Relaxed point defects in CaZnOS (P63mc)

Each is one defect in a periodic cell, named by the atoms that it adds and removes. Nearby atoms may have rearranged, and its site needn't be the most stable one. Unless it was free, the lattice is the bulk crystal's, which may come from another functional.

Ni in place of one Ca atom (Ca13NiO14S14Zn14, atomic moments summing to 1.9 μB), relaxed in r2SCAN:
56
Lattice="-7.5003 -6.4954 0 -9.3753 3.2477 0 0 0 -11.3339" pbc="T T T"
Ni -7.5 -4.336 -11.164
O -13.076 -3.246 -10.666
O -11.252 0.001 -10.681
O -7.531 0.047 -10.67
O -3.78 -0.048 -10.668
O -7.496 -6.231 -10.643
O -9.142 -3.387 -10.648
O -5.863 -3.379 -10.647
Zn -13.111 -3.242 -8.764
Zn -11.253 0.002 -8.781
Zn -7.517 0.018 -8.769
Zn -3.763 -0.014 -8.766
Zn -7.505 -6.407 -8.728
Zn -9.273 -3.297 -8.733
Zn -5.715 -3.303 -8.731
S -11.222 -4.329 -7.873
S -13.144 -1.064 -7.869
S -9.38 -1.099 -7.869
S -5.642 -1.098 -7.866
S -1.861 -1.074 -7.863
S -7.508 2.187 -7.864
S -7.497 -4.335 -7.661
Ca -11.245 -2.161 -5.703
Ca -3.75 -2.171 -5.692
Ca -9.382 1.087 -5.692
Ca -5.624 1.083 -5.695
Ca -9.382 -5.412 -5.618
Ca -14.998 -2.167 -5.617
Ca -7.499 -2.158 -5.619
O -13.097 -3.254 -4.982
O -9.394 -3.234 -4.961
O -5.607 -3.237 -4.962
O -11.25 -0.002 -4.968
O -7.506 0.028 -4.98
O -3.77 -0.019 -4.977
O -9.379 3.229 -4.961
Zn -7.5 -6.488 -3.052
Zn -9.375 -3.257 -3.053
Zn -13.112 -3.247 -3.072
Zn -5.629 -3.249 -3.053
Zn -11.244 -0.01 -3.059
Zn -7.494 0.004 -3.07
Zn -3.759 -0.012 -3.066
S -9.388 -5.424 -2.164
S -14.989 -2.172 -2.17
S -7.505 -2.161 -2.17
S -11.241 -2.173 -2.113
S -3.755 -2.179 -2.12
S -9.377 1.087 -2.124
S -5.627 1.082 -2.142
Ca -11.182 -4.367 -0.009
Ca -13.187 -1.081 -0.014
Ca -9.351 -1.136 -0.014
Ca -5.697 -1.125 -0.017
Ca -1.846 -1.034 -0.017
Ca -7.504 2.243 -0.019

Ni in place of one Ca atom (Ca13NiO14S14Zn14, charge +2, atomic moments summing to 3.5 μB), relaxed in r2SCAN:
56
Lattice="-7.5003 -6.4954 0 -9.3753 3.2477 0 0 0 -11.3339" pbc="T T T"
O -13.069 -3.24 -10.685
O -11.25 0.006 -10.693
O -3.773 -0.045 -10.686
O -7.523 0.051 -10.688
O -7.498 -6.189 -10.575
O -9.118 -3.393 -10.57
O -5.886 -3.39 -10.581
Ni -7.5 -4.322 -10.489
Zn -13.113 -3.236 -8.783
Zn -11.25 0.004 -8.793
Zn -7.502 0.018 -8.786
Zn -3.757 -0.01 -8.784
Zn -5.56 -3.206 -8.66
Zn -9.44 -3.204 -8.643
Zn -9.379 3.188 -8.646
S -11.261 -4.341 -7.863
S -7.496 -4.321 -7.926
S -13.108 -1.079 -7.859
S -9.376 -1.053 -7.862
S -5.632 -1.059 -7.86
S -1.89 -1.088 -7.859
S -7.479 2.173 -7.864
Ca -9.404 -5.433 -5.672
Ca -14.972 -2.187 -5.662
Ca -11.236 -2.16 -5.694
Ca -3.751 -2.191 -5.682
Ca -7.499 -2.135 -5.667
Ca -9.392 1.093 -5.689
Ca -5.622 1.079 -5.695
O -7.501 -6.483 -5.008
O -13.086 -3.257 -4.995
O -9.364 -3.257 -5.013
O -5.639 -3.26 -5.004
O -11.246 -0.005 -4.955
O -7.513 0.035 -4.999
O -3.766 -0.034 -4.993
Zn -7.502 -6.477 -3.108
Zn -13.118 -3.27 -3.104
Zn -9.366 -3.286 -3.114
Zn -5.68 -3.28 -3.102
Zn -11.25 -0.016 -3.062
Zn -7.519 -0.008 -3.107
Zn -3.764 -0.033 -3.102
S -9.394 -5.432 -2.185
S -14.979 -2.181 -2.185
S -7.516 -2.152 -2.19
S -5.622 1.07 -2.164
S -11.224 -2.19 -2.135
S -3.783 -2.189 -2.142
S -9.376 1.111 -2.137
Ca -11.194 -4.377 -0.018
Ca -13.158 -1.089 -0.029
Ca -9.346 -1.096 -0.025
Ca -5.691 -1.094 -0.033
Ca -1.863 -1.042 -0.023
Ca -7.48 2.243 -0.021

Ni in place of one Ca atom (Ca13NiO14S14Zn14, charge -2), loosely relaxed in r2SCAN:
56
Lattice="-7.5003 -6.4954 0 -9.3753 3.2477 0 0 0 -11.3339" pbc="T T T"
Ca -13.13 -1.169 -11.324
Ca -5.683 -1.126 -11.331
Ni -6.574 -4.872 -10.702
O -13.021 -3.351 -10.667
O -5.609 -3.257 -10.704
O -11.268 0.039 -10.657
O -9.377 3.232 -10.705
O -7.514 0.04 -10.634
O -3.775 -0.037 -10.642
O -9.65 -3.059 -10.544
Zn -7.368 -6.238 -8.803
Zn -5.785 -3.515 -8.799
Zn -13.125 -3.258 -8.778
Zn -11.25 0.059 -8.756
Zn -9.366 -3.261 -8.73
Zn -7.526 0.029 -8.733
Zn -3.762 -0.017 -8.737
S -5.661 -1.16 -7.892
S -1.826 -1.007 -7.857
S -11.28 -4.352 -7.77
S -13.122 -1.085 -7.832
S -9.397 -1.035 -7.776
S -7.505 2.195 -7.8
S -7.636 -4.254 -7.525
Ca -3.78 -2.165 -5.776
Ca -5.651 1.081 -5.753
Ca -11.258 -2.146 -5.719
Ca -9.406 1.116 -5.728
Ca -9.412 -5.398 -5.602
Ca -15.033 -2.153 -5.633
Ca -7.523 -2.147 -5.606
O -13.116 -3.254 -5.028
O -5.613 -3.222 -4.959
O -11.285 0.029 -5.007
O -3.81 -0.036 -5.022
O -7.532 0.053 -5.016
O -9.426 -3.213 -4.939
O -0.027 -0.006 -4.948
Zn -13.13 -3.248 -3.122
Zn -11.278 0.028 -3.105
Zn -7.529 0.014 -3.112
Zn -3.778 -0.016 -3.116
Zn -7.508 -6.466 -3.033
Zn -9.374 -3.246 -3.032
Zn -5.645 -3.24 -3.042
S -9.429 -5.432 -2.231
S -14.974 -2.181 -2.245
S -11.271 -2.144 -2.186
S -7.516 -2.124 -2.21
S -9.4 1.092 -2.18
S -5.646 1.078 -2.198
S -3.764 -2.16 -2.146
Ca -11.156 -4.375 -0.059
Ca -9.376 -1.071 -0.029
Ca -1.859 -1.034 -0.019
Ca -7.465 2.22 -0.036

Ni in place of one Ca atom (Ca13NiO14S14Zn14, charge -1, atomic moments summing to 1 μB), loosely relaxed in r2SCAN:
56
Lattice="-7.5003 -6.4954 0 -9.3753 3.2477 0 0 0 -11.3339" pbc="T T T"
Ni -6.743 -4.778 -10.785
O -13.106 -3.284 -10.673
O -3.783 -0.04 -10.654
O -11.245 0.058 -10.68
O -5.627 -3.317 -10.639
O -16.832 -3.223 -10.642
O -9.63 -3.097 -10.575
O -7.5 0.017 -10.645
Zn -13.11 -3.268 -8.774
Zn -9.375 -3.253 -8.752
Zn -11.251 0.015 -8.783
Zn -3.77 -0.001 -8.754
Zn -7.503 -6.395 -8.713
Zn -5.724 -3.302 -8.71
Zn -7.549 0.025 -8.745
S -13.145 -1.086 -7.853
S -5.661 -1.093 -7.853
S -11.271 -4.35 -7.783
S -1.872 -1.058 -7.842
S -9.398 -1.046 -7.783
S -7.517 2.203 -7.827
S -7.563 -4.293 -7.66
Ca -11.249 -2.15 -5.701
Ca -3.773 -2.171 -5.728
Ca -9.399 1.111 -5.699
Ca -5.64 1.086 -5.725
Ca -9.408 -5.403 -5.615
Ca -15.012 -2.16 -5.624
Ca -7.518 -2.146 -5.615
O -13.105 -3.254 -5.023
O -9.403 -3.227 -4.954
O -5.621 -3.23 -4.963
O -11.274 0.021 -4.989
O -7.524 0.046 -5.01
O -3.796 -0.032 -5.007
O -0.021 0.005 -4.96
Zn -13.118 -3.249 -3.12
Zn -11.27 0.022 -3.087
Zn -7.519 0 -3.107
Zn -3.758 -0.013 -3.102
Zn -7.5 -6.46 -3.046
Zn -9.357 -3.255 -3.042
Zn -5.642 -3.24 -3.047
S -9.408 -5.429 -2.203
S -14.964 -2.18 -2.237
S -11.259 -2.153 -2.185
S -7.504 -2.135 -2.189
S -9.39 1.097 -2.167
S -5.64 1.073 -2.189
S -3.763 -2.164 -2.136
Ca -11.209 -4.357 -0.056
Ca -9.368 -1.096 -0.051
Ca -7.47 2.165 -0.081
Ca -13.086 -1.117 -0.041
Ca -5.673 -1.146 -0.012
Ca -1.861 -1.017 -0.032

Ni in place of one Ca atom (Ca13NiO14S14Zn14, charge +1, atomic moments summing to 2.8 μB), loosely relaxed in r2SCAN:
56
Lattice="-7.5003 -6.4954 0 -9.3753 3.2477 0 0 0 -11.3339" pbc="T T T"
Ni -7.491 -4.339 -10.965
O -13.071 -3.258 -10.685
O -11.25 -0.002 -10.702
O -3.792 -0.049 -10.689
O -7.521 0.054 -10.688
O -7.501 -6.175 -10.638
O -9.081 -3.421 -10.647
O -5.907 -3.409 -10.647
Zn -13.105 -3.244 -8.78
Zn -11.252 0 -8.799
Zn -7.512 0.013 -8.783
Zn -3.762 -0.025 -8.783
Zn -7.498 -6.435 -8.696
Zn -9.311 -3.293 -8.699
Zn -5.691 -3.276 -8.704
S -11.233 -4.342 -7.892
S -13.139 -1.06 -7.892
S -9.382 -1.103 -7.898
S -5.637 -1.087 -7.888
S -1.856 -1.078 -7.886
S -7.495 2.178 -7.882
S -7.498 -4.335 -7.693
Ca -11.241 -2.159 -5.693
Ca -3.746 -2.166 -5.685
Ca -9.38 1.086 -5.683
Ca -5.631 1.092 -5.674
Ca -9.378 -5.41 -5.622
Ca -14.998 -2.164 -5.624
Ca -7.501 -2.163 -5.621
O -13.103 -3.238 -4.963
O -9.392 -3.237 -4.956
O -5.606 -3.238 -4.959
O -11.249 -0.003 -4.965
O -7.506 0.019 -4.968
O -3.767 -0.008 -4.967
O -9.375 3.234 -4.959
Zn -7.503 -6.488 -3.054
Zn -13.106 -3.232 -3.056
Zn -5.637 -3.244 -3.054
Zn -11.246 -0.011 -3.058
Zn -7.501 0.011 -3.059
Zn -3.766 -0.017 -3.059
Zn -9.376 -3.261 -3.05
S -7.511 -2.162 -2.156
S -9.384 -5.427 -2.148
S -15.01 -2.163 -2.142
S -11.237 -2.171 -2.103
S -3.761 -2.184 -2.111
S -9.382 1.091 -2.118
S -5.628 1.087 -2.137
Ca -5.703 -1.095 -0.056
Ca -7.478 2.231 -0.053
Ca -11.206 -4.389 -0.044
Ca -13.15 -1.109 -0.043
Ca -9.342 -1.092 -0.048
Ca -1.888 -1.056 -0.047

N in place of one O atom (Ca14NO13S14Zn14, charge +1), loosely relaxed in r2SCAN:
56
Lattice="-7.5003 -6.4954 0 -9.3753 3.2477 0 0 0 -11.3339" pbc="T T T"
Ca -7.381 -4.388 -11.207
Ca -1.755 -1.154 -11.225
O -13.005 -3.249 -10.752
O -7.445 -0.111 -10.765
O -9.298 -3.313 -10.598
O -5.582 -3.242 -10.604
O -11.222 -0.035 -10.61
O -3.66 -0.038 -10.621
N -8.923 2.989 -10.074
Zn -13.198 -3.189 -8.867
Zn -7.596 0.006 -8.879
Zn -9.485 -3.164 -8.711
Zn -5.641 -3.161 -8.708
Zn -11.305 -0.008 -8.713
Zn -3.891 0.032 -8.734
S -7.899 2.387 -8.691
Zn -8.09 -6.154 -8.554
S -11.38 -4.287 -7.816
S -13.195 -1.082 -7.809
S -9.42 -1.008 -7.8
S -5.756 -0.976 -7.786
S -7.579 -4.162 -7.701
S -2.066 -1.091 -7.714
Ca -11.293 -2.162 -5.673
Ca -15.023 -2.101 -5.698
Ca -9.434 1.083 -5.694
Ca -9.386 -5.392 -5.626
Ca -3.775 -2.163 -5.604
Ca -7.553 -2.11 -5.595
Ca -5.565 1.057 -5.519
O -16.859 -3.248 -5.015
O -13.189 -3.237 -4.984
O -5.663 -3.224 -4.955
O -11.262 -0.004 -4.956
O -7.536 0.08 -4.965
O -9.423 -3.244 -4.946
O -3.695 -0.013 -4.888
Zn -5.617 -3.25 -3.055
Zn -13.12 -3.237 -3.075
Zn -11.219 -0.027 -3.057
Zn -7.512 -0.007 -3.055
Zn -9.327 3.227 -3.112
Zn -9.355 -3.288 -3.049
Zn -3.62 -0.037 -2.987
S -11.23 -2.195 -2.158
S -7.489 -2.184 -2.155
S -5.565 1.048 -2.231
S -9.267 -5.447 -2.053
S -14.997 -2.177 -2.128
S -3.713 -2.198 -2.124
S -9.368 1.091 -2.124
Ca -7.308 2.052 -0.157
Ca -5.54 -1.122 -0.064
Ca -11.161 -4.368 -0.036
Ca -13.085 -1.089 -0.038
Ca -9.353 -1.15 -0.036

N in place of one O atom (Ca14NO13S14Zn14, charge +3), loosely relaxed in r2SCAN:
56
Lattice="-7.5003 -6.4954 0 -9.3753 3.2477 0 0 0 -11.3339" pbc="T T T"
O -7.446 -0.138 -10.787
O -13.087 -3.278 -10.682
O -5.61 -3.223 -10.666
O -3.73 0.007 -10.666
O -9.383 -3.217 -10.617
O -11.297 0.003 -10.648
N -8.599 2.587 -9.513
Zn -12.787 -3.052 -8.873
Zn -7.366 -0.364 -8.942
Zn -5.568 -3.217 -8.779
Zn -3.869 0.034 -8.78
Zn -11.295 0.055 -8.76
Zn -9.438 -3.142 -8.728
Zn -8.042 -6.161 -8.479
S -7.894 1.883 -8.29
S -11.281 -4.312 -7.774
S -7.533 -4.149 -7.79
S -13.156 -1.107 -7.796
S -9.363 -0.926 -7.84
S -5.617 -1.094 -7.738
S -2.062 -1.078 -7.737
Ca -9.39 -5.363 -5.596
Ca -11.297 -2.151 -5.622
Ca -15.027 -2.089 -5.637
Ca -7.543 -2.093 -5.566
Ca -9.45 1.116 -5.6
Ca -3.779 -2.152 -5.547
Ca -5.573 1.077 -5.501
O -7.501 -6.454 -4.991
O -13.196 -3.222 -4.978
O -9.417 -3.215 -4.954
O -11.271 0 -4.95
O -7.537 0.099 -4.979
O -5.673 -3.223 -4.948
O -3.701 0.013 -4.911
Zn -7.488 -6.483 -3.096
Zn -5.677 -3.261 -3.061
Zn -13.168 -3.207 -3.075
Zn -9.404 -3.237 -3.064
Zn -11.241 -0.024 -3.06
Zn -7.527 0.062 -3.078
Zn -3.675 -0.003 -3.024
S -11.277 -2.172 -2.151
S -3.76 -2.193 -2.19
S -7.53 -2.123 -2.211
S -5.589 1.086 -2.227
S -9.317 -5.41 -2.068
S -15.043 -2.169 -2.076
S -9.392 1.124 -2.104
Ca -5.553 -1.108 -0.184
Ca -7.288 1.999 -0.174
Ca -11.205 -4.335 -0.1
Ca -7.494 -4.048 -0.146
Ca -2.04 -1.203 -0.15
Ca -13.146 -1.102 -0.087
Ca -9.428 -1.07 -0.089

N in place of one O atom (Ca14NO13S14Zn14, atomic moments summing to 0.7 μB), relaxed in r2SCAN:
56
Lattice="-7.5003 -6.4954 0 -9.3753 3.2477 0 0 0 -11.3339" pbc="T T T"
Ca -11.257 -4.328 -11.314
Ca -13.144 -1.093 -11.312
Ca -9.399 -1.057 -11.316
Ca -5.621 -1.09 -11.332
N -7.506 -6.487 -10.606
O -13.147 -3.262 -10.627
O -5.646 -3.25 -10.628
O -9.396 -3.218 -10.628
O -11.278 0.022 -10.628
O -7.493 -0.013 -10.63
O -3.746 -0.007 -10.634
Zn -13.142 -3.261 -8.723
Zn -5.65 -3.251 -8.724
Zn -9.367 -3.244 -8.724
Zn -11.265 0.023 -8.725
Zn -7.501 0.021 -8.726
Zn -3.749 -0.012 -8.73
Zn -0.004 0 -8.707
S -11.248 -4.328 -7.819
S -7.504 -4.307 -7.76
S -13.133 -1.081 -7.82
S -9.384 -1.064 -7.818
S -5.628 -1.077 -7.81
S -1.877 -1.069 -7.784
S -7.493 2.168 -7.761
Ca -9.379 -5.403 -5.667
Ca -15.009 -2.157 -5.669
Ca -11.257 -2.155 -5.701
Ca -7.507 -2.157 -5.674
Ca -3.759 -2.161 -5.679
Ca -9.381 1.09 -5.665
Ca -5.625 1.09 -5.676
O -7.506 -6.487 -4.956
O -13.123 -3.236 -4.966
O -9.39 -3.232 -4.966
O -5.63 -3.237 -4.961
O -11.261 0 -4.967
O -7.5 0.007 -4.967
O -3.754 0 -4.967
Zn -7.503 -6.488 -3.056
Zn -13.121 -3.23 -3.068
Zn -9.393 -3.242 -3.068
Zn -5.633 -3.237 -3.063
Zn -11.251 -0.018 -3.068
Zn -7.492 0 -3.07
Zn -3.759 -0.01 -3.07
S -9.393 -5.411 -2.152
S -9.379 1.074 -2.158
S -15.005 -2.158 -2.135
S -11.257 -2.167 -2.12
S -7.511 -2.159 -2.146
S -3.751 -2.17 -2.139
S -5.626 1.084 -2.148
Ca -7.54 -4.248 -0.059
Ca -1.905 -1.096 -0.067
Ca -7.465 2.107 -0.064

N in place of one O atom (Ca14NO13S14Zn14, charge +2, atomic moments summing to 0.7 μB), relaxed in r2SCAN:
56
Lattice="-7.5003 -6.4954 0 -9.3753 3.2477 0 0 0 -11.3339" pbc="T T T"
O -13.031 -3.271 -10.733
O -7.452 -0.1 -10.743
O -9.339 -3.258 -10.611
O -5.605 -3.234 -10.625
O -11.262 -0.013 -10.632
O -3.707 -0.01 -10.645
N -8.715 2.808 -9.778
Zn -13.028 -3.174 -8.856
Zn -7.52 -0.134 -8.863
Zn -3.887 0.032 -8.755
Zn -9.482 -3.152 -8.717
Zn -5.617 -3.177 -8.729
Zn -11.3 0.002 -8.737
Zn -8.076 -6.161 -8.489
S -7.771 2.296 -8.464
S -11.332 -4.317 -7.794
S -13.176 -1.095 -7.821
S -9.409 -0.997 -7.817
S -5.7 -1.019 -7.76
S -7.567 -4.146 -7.746
S -2.074 -1.101 -7.733
Ca -11.285 -2.16 -5.659
Ca -15.028 -2.11 -5.689
Ca -9.439 1.089 -5.68
Ca -9.389 -5.384 -5.607
Ca -3.775 -2.166 -5.589
Ca -7.547 -2.115 -5.585
Ca -5.569 1.059 -5.506
O -16.867 -3.242 -5.007
O -13.188 -3.233 -4.99
O -11.263 -0.004 -4.954
O -7.541 0.077 -4.976
O -9.417 -3.237 -4.94
O -5.661 -3.237 -4.948
O -3.697 -0.012 -4.902
Zn -5.632 -3.272 -3.055
Zn -13.131 -3.223 -3.087
Zn -11.229 -0.026 -3.061
Zn -7.527 0.021 -3.072
Zn -9.334 3.232 -3.111
Zn -9.387 -3.252 -3.049
Zn -3.651 -0.03 -3.01
S -7.503 -2.159 -2.174
S -5.575 1.061 -2.234
S -9.291 -5.435 -2.071
S -15.012 -2.184 -2.095
S -11.255 -2.179 -2.149
S -3.736 -2.202 -2.139
S -9.375 1.104 -2.102
Ca -7.263 2.013 -0.189
Ca -11.17 -4.345 -0.078
Ca -7.454 -4.154 -0.07
Ca -1.954 -1.193 -0.058
Ca -9.391 -1.098 -0.051
Ca -5.563 -1.113 -0.101
Ca -13.119 -1.103 -0.045

N in place of one O atom (Ca28NO27S28Zn28, charge -1), relaxed in r2SCAN:
112
Lattice="0 12.9908 0 5.6252 3.2477 11.3339 13.1255 -3.2477 0" pbc="T T T"
Ca 9.401 -1.095 0.012
Ca 3.73 2.15 0.015
Ca 7.497 2.157 0.001
Ca 11.252 2.175 0.001
Ca 5.619 5.401 -0.001
Ca 13.123 5.44 0.014
Ca 7.498 8.657 0.002
N 13.127 9.746 0.625
O 3.787 -0.004 0.713
O 7.514 -0.006 0.704
O 11.239 0.034 0.71
O 5.621 3.238 0.708
O 9.366 3.246 0.707
O 1.893 3.279 0.712
O 13.126 3.262 0.705
O 3.753 6.491 0.705
O 7.49 6.487 0.709
O 11.228 6.47 0.715
O 1.892 9.716 0.712
O 5.623 9.739 0.708
O 9.344 9.74 0.712
Zn 13.122 9.743 2.476
Zn 7.511 -0.012 2.606
Zn 11.289 -0.015 2.606
Zn 1.854 3.227 2.608
Zn 5.618 3.234 2.611
Zn 9.379 3.249 2.609
Zn 13.135 3.263 2.607
Zn 3.745 6.49 2.606
Zn 7.492 6.486 2.611
Zn 11.241 6.531 2.611
Zn 5.627 9.736 2.609
Zn 9.408 9.728 2.608
Zn 1.872 9.776 2.608
Zn 3.726 12.971 2.61
S 3.748 2.159 3.534
S 7.502 2.16 3.526
S 11.256 2.173 3.525
S 1.876 5.415 3.531
S 5.619 5.403 3.531
S 9.368 5.408 3.535
S 13.122 5.423 3.529
S 3.753 8.655 3.527
S 7.5 8.653 3.529
S 5.634 11.904 3.529
S 9.389 11.907 3.525
S 13.13 -1.069 3.588
S 11.237 8.654 3.592
S 1.889 11.9 3.586
Ca 14.999 4.333 5.649
Ca 5.619 1.08 5.682
Ca 9.381 1.076 5.652
Ca 13.124 1.072 5.657
Ca 3.75 4.326 5.682
Ca 7.506 4.332 5.683
Ca 11.259 4.327 5.654
Ca 5.625 7.589 5.655
Ca 9.382 7.583 5.662
Ca 13.122 7.579 5.652
Ca 3.739 10.825 5.656
Ca 7.504 10.826 5.651
Ca 11.254 10.822 5.651
Ca 14.99 10.819 5.651
O 11.248 -0.003 6.371
O 14.997 -0.005 6.366
O 5.63 3.247 6.375
O 9.39 3.239 6.36
O 13.132 3.246 6.368
O 3.75 6.507 6.357
O 7.497 6.507 6.363
O 11.249 6.485 6.377
O 14.994 6.488 6.376
O 9.372 9.748 6.375
O 13.119 9.736 6.375
O 5.628 9.752 6.366
O 3.741 12.984 6.367
O 7.508 12.986 6.361
Zn 14.998 0 8.267
Zn 5.631 3.245 8.288
Zn 9.391 3.245 8.265
Zn 13.136 3.248 8.27
Zn 16.873 3.256 8.26
Zn 7.497 6.5 8.267
Zn 11.247 6.495 8.276
Zn 14.998 6.495 8.275
Zn 9.377 9.749 8.274
Zn 13.123 9.743 8.272
Zn 16.865 9.734 8.268
Zn 5.627 9.751 8.268
Zn 7.501 12.986 8.265
Zn 11.25 12.993 8.271
S 13.125 1.082 9.194
S 16.863 1.095 9.153
S 7.524 4.341 9.152
S 11.26 4.328 9.196
S 15.001 4.332 9.198
S 5.623 7.59 9.177
S 9.377 7.582 9.195
S 13.122 7.578 9.203
S 16.871 7.575 9.197
S 7.5 10.826 9.196
S 11.251 10.825 9.202
S 14.991 10.823 9.191
S 5.622 14.052 9.156
S 9.38 14.069 9.183
Ca 11.26 2.161 11.332
Ca 5.627 5.404 11.321
Ca 7.496 8.667 11.331
Ca 14.996 8.659 11.332
Ca 9.374 11.905 11.331
Ca 16.888 11.916 11.322
Ca 7.491 15.162 11.324

Cu in place of one Zn atom (Ca14CuO14S14Zn13, charge +1, atomic moments summing to 1.7 μB), relaxed in r2SCAN:
56
Lattice="-7.5003 -6.4954 0 -9.3753 3.2477 0 0 0 -11.3339" pbc="T T T"
Ca -7.508 -4.29 -11.329
O -7.501 -6.475 -10.564
O -13.124 -3.239 -10.637
O -9.397 -3.233 -10.641
O -5.617 -3.231 -10.648
O -11.252 0 -10.639
O -7.493 -0.008 -10.638
O -3.753 0.007 -10.649
Zn -5.606 -3.227 -8.757
Zn -3.751 0.023 -8.759
Cu -16.852 -3.235 -8.697
Zn -13.107 -3.223 -8.746
Zn -9.414 -3.226 -8.748
Zn -11.24 -0.026 -8.746
Zn -7.486 -0.037 -8.744
S -7.517 -4.336 -7.902
S -1.818 -1.061 -7.898
S -7.526 2.157 -7.884
S -11.265 -4.33 -7.8
S -13.129 -1.072 -7.804
S -9.371 -1.081 -7.8
S -5.595 -1.087 -7.798
Ca -9.374 -5.416 -5.668
Ca -15.013 -2.172 -5.677
Ca -9.372 1.076 -5.658
Ca -11.254 -2.169 -5.643
Ca -7.511 -2.158 -5.65
Ca -3.77 -2.187 -5.616
Ca -5.612 1.072 -5.631
O -9.373 -3.261 -4.971
O -5.652 -3.268 -4.964
O -13.146 -3.248 -4.972
O -11.245 0.005 -4.969
O -7.5 0.004 -4.965
O -3.732 -0.011 -4.966
O -9.378 3.243 -4.976
Zn -7.501 -6.493 -3.073
Zn -9.379 -3.261 -3.066
Zn -5.64 -3.263 -3.057
Zn -13.146 -3.236 -3.067
Zn -11.234 0.002 -3.064
Zn -7.504 0.002 -3.06
Zn -3.743 0.002 -3.06
S -11.257 -2.17 -2.168
S -7.508 -2.169 -2.152
S -3.753 -2.172 -2.166
S -5.628 1.084 -2.16
S -9.368 -5.421 -2.13
S -15.018 -2.174 -2.12
S -9.374 1.093 -2.128
Ca -5.621 -1.076 -0.054
Ca -11.258 -4.322 -0.041
Ca -13.125 -1.077 -0.039
Ca -9.377 -1.078 -0.038
Ca -1.894 -1.09 -0.013
Ca -7.48 2.155 0

Cu in place of one Zn atom (Ca28CuO28S28Zn27, charge -1), relaxed in r2SCAN:
112
Lattice="0 12.9908 0 5.6252 3.2477 11.3339 13.1255 -3.2477 0" pbc="T T T"
Ca 13.125 -1.111 0.073
Ca 11.271 8.675 0.078
Ca 1.849 11.922 0.073
O 13.125 9.744 0.633
O 3.772 0.01 0.702
O 7.495 0.006 0.694
O 11.23 0.019 0.699
O 5.632 3.25 0.698
O 9.37 3.246 0.697
O 13.127 3.239 0.695
O 1.898 3.26 0.702
O 3.754 6.492 0.694
O 7.496 6.494 0.703
O 11.245 6.469 0.704
O 1.875 9.719 0.704
O 5.618 9.745 0.698
O 9.35 9.758 0.707
Zn 7.499 -0.005 2.598
Zn 11.278 -0.002 2.604
Zn 1.859 3.23 2.607
Zn 5.625 3.239 2.601
Zn 9.377 3.249 2.601
Zn 13.134 3.249 2.599
Zn 3.752 6.491 2.596
Zn 7.494 6.49 2.606
Zn 11.238 6.515 2.609
Zn 5.623 9.738 2.602
Zn 9.392 9.735 2.612
Cu 13.12 9.74 2.639
Zn 1.873 9.766 2.61
Zn 3.727 12.972 2.608
S 13.126 -1.074 3.51
S 3.758 2.164 3.521
S 7.501 2.162 3.523
S 11.25 2.179 3.52
S 1.884 5.418 3.519
S 5.622 5.403 3.526
S 9.362 5.403 3.527
S 13.122 5.407 3.517
S 3.755 8.65 3.519
S 7.489 8.655 3.524
S 11.239 8.654 3.512
S 1.881 11.904 3.513
S 5.635 11.905 3.521
S 9.375 11.919 3.516
Ca 13.126 1.054 5.63
Ca 9.393 7.59 5.634
Ca 13.123 7.601 5.582
Ca 3.73 10.838 5.63
Ca 11.269 10.812 5.583
Ca 14.977 10.812 5.583
Ca 5.616 1.081 5.663
Ca 9.379 1.075 5.657
Ca 3.744 4.322 5.664
Ca 7.505 4.335 5.667
Ca 11.257 4.329 5.653
Ca 14.998 4.331 5.65
Ca 5.623 7.584 5.658
Ca 7.501 10.828 5.654
O 11.248 -0.017 6.356
O 15 -0.019 6.362
O 5.629 3.249 6.373
O 9.38 3.244 6.365
O 13.129 3.232 6.353
O 3.749 6.494 6.365
O 7.505 6.505 6.364
O 11.262 6.497 6.357
O 14.987 6.499 6.353
O 13.124 9.742 6.365
O 5.617 9.751 6.358
O 9.384 9.753 6.359
O 3.734 13 6.359
O 7.498 12.993 6.367
Zn 15.004 -0.014 8.264
Zn 5.629 3.246 8.282
Zn 13.131 3.237 8.254
Zn 16.871 3.233 8.27
Zn 9.375 3.251 8.269
Zn 7.5 6.494 8.268
Zn 11.259 6.503 8.257
Zn 14.994 6.508 8.252
Zn 5.617 9.743 8.261
Zn 9.387 9.748 8.259
Zn 13.137 9.754 8.259
Zn 16.861 9.761 8.261
Zn 7.488 12.994 8.272
Zn 11.242 12.985 8.257
S 13.122 1.074 9.183
S 16.868 1.079 9.187
S 7.508 4.335 9.186
S 11.261 4.332 9.178
S 14.994 4.336 9.178
S 5.622 7.578 9.183
S 9.382 7.582 9.183
S 13.126 7.583 9.197
S 16.869 7.585 9.182
S 7.501 10.82 9.181
S 11.254 10.826 9.201
S 14.997 10.826 9.214
S 5.617 14.068 9.189
S 9.373 14.072 9.187
Ca 11.249 2.166 11.319
Ca 14.998 2.167 11.328
Ca 9.378 5.413 11.327
Ca 13.126 5.413 11.316
Ca 16.872 5.415 11.317
Ca 7.503 8.657 11.319
Ca 11.252 8.659 11.318
Ca 14.999 8.66 11.325
Ca 5.623 11.906 11.331
Ca 9.369 11.907 11.322
Ca 13.123 11.912 11.33
